Relaxed structures from a DFT study of an adatom of Se on free-standing monolayer 1T-HfSe2

They can include metastable forms and reference structures, such as a clean host or a free molecule. Learned potentials proposed many of the starting structures, and made any amorphous part.

A slab (Hf36Se73, charge -2), relaxed in rev-vdW-DF2:
109
Lattice="22.4991 0 0 -11.2495 19.4848 0 0 0 19" pbc="T T F"
Se 7.488 4.288 7.321
Se 11.262 4.288 7.321
Se 5.583 7.588 7.32
Se 9.375 7.577 7.251
Se 13.166 7.588 7.32
Se 7.47 10.855 7.32
Se 11.28 10.855 7.32
Se 9.375 1.02 7.409
Se 3.752 4.331 7.411
Se 14.997 4.331 7.411
Se 3.696 10.856 7.408
Se 15.053 10.856 7.408
Se 9.375 14.07 7.411
Se 5.553 1.019 7.491
Se 13.197 1.019 7.491
Se 1.784 7.547 7.49
Se 16.965 7.547 7.49
Se -3.717 10.822 7.496
Se -0.032 10.822 7.496
Se -5.611 14.102 7.496
Se -1.875 14.073 7.492
Se 1.862 14.102 7.496
Se 5.606 14.166 7.49
Se 13.143 14.166 7.49
Se -3.769 17.293 7.496
Se 0.019 17.294 7.496
Se -1.875 7.526 7.614
Se -7.544 17.345 7.613
Se 3.794 17.345 7.613
Se 1.682 0.968 7.824
Se 17.067 0.967 7.824
Se -0.196 4.221 7.824
Se 18.945 4.221 7.824
Se 7.496 17.544 7.824
Se 11.253 17.544 7.824
Se 20.624 1.083 8.182
Hf 7.499 6.494 8.831
Hf 11.252 6.494 8.831
Hf 9.375 9.746 8.831
Hf 9.374 3.245 8.898
Hf 5.623 9.743 8.897
Hf 13.127 9.743 8.897
Hf 7.489 0.001 9.028
Hf 11.259 0.002 9.027
Hf 5.624 3.246 8.973
Hf 13.125 3.246 8.972
Hf 1.897 3.262 9.015
Hf 16.853 3.261 9.016
Hf 3.749 6.494 8.971
Hf 15.002 6.494 8.972
Hf 1.871 9.733 9.027
Hf 16.878 9.732 9.027
Hf -7.506 12.998 9.028
Hf 3.756 12.998 9.027
Hf 7.498 12.991 8.971
Hf 11.251 12.992 8.971
Hf 9.374 16.21 9.015
Hf -1.875 9.715 9.117
Hf -3.753 12.989 9.071
Hf 0.002 12.99 9.071
Hf -1.875 16.24 9.071
Hf -5.651 16.253 9.117
Hf 1.901 16.253 9.117
Hf 3.714 0.033 9.21
Hf 15.035 0.033 9.211
Hf 0.01 6.449 9.21
Hf 18.74 6.449 9.211
Hf 5.67 16.252 9.21
Hf 13.079 16.252 9.21
Hf 18.862 0.066 9.928
Hf 22.386 0.066 9.928
Hf 20.624 3.117 9.928
Se 9.375 5.443 10.426
Se 7.526 8.644 10.425
Se 11.223 8.644 10.425
Se 7.544 2.202 10.536
Se 11.205 2.202 10.536
Se 5.69 5.45 10.493
Se 13.059 5.45 10.493
Se 3.804 8.68 10.535
Se 14.945 8.68 10.535
Se 9.375 11.832 10.492
Se 5.635 11.85 10.535
Se 13.115 11.85 10.535
Se -5.641 11.898 10.613
Se 1.891 11.898 10.613
Se -1.875 18.421 10.613
Se 3.895 2.231 10.664
Se 14.854 2.231 10.664
Se 2.006 5.505 10.663
Se 16.744 5.505 10.664
Se -3.787 8.718 10.687
Se 0.037 8.718 10.687
Se -1.875 11.925 10.653
Se 7.485 14.995 10.663
Se 11.265 14.995 10.663
Se -7.468 15.094 10.687
Se -3.735 15.146 10.653
Se -0.015 15.146 10.653
Se 3.718 15.094 10.687
Se -5.556 18.405 10.688
Se 1.806 18.405 10.688
Se -1.875 5.586 10.944
Se -9.225 18.316 10.944
Se 5.476 18.316 10.944
Se 0.538 2.476 11.046
Se 18.212 2.476 11.046
Se 9.375 17.781 11.045
Se 20.622 1.081 11.749
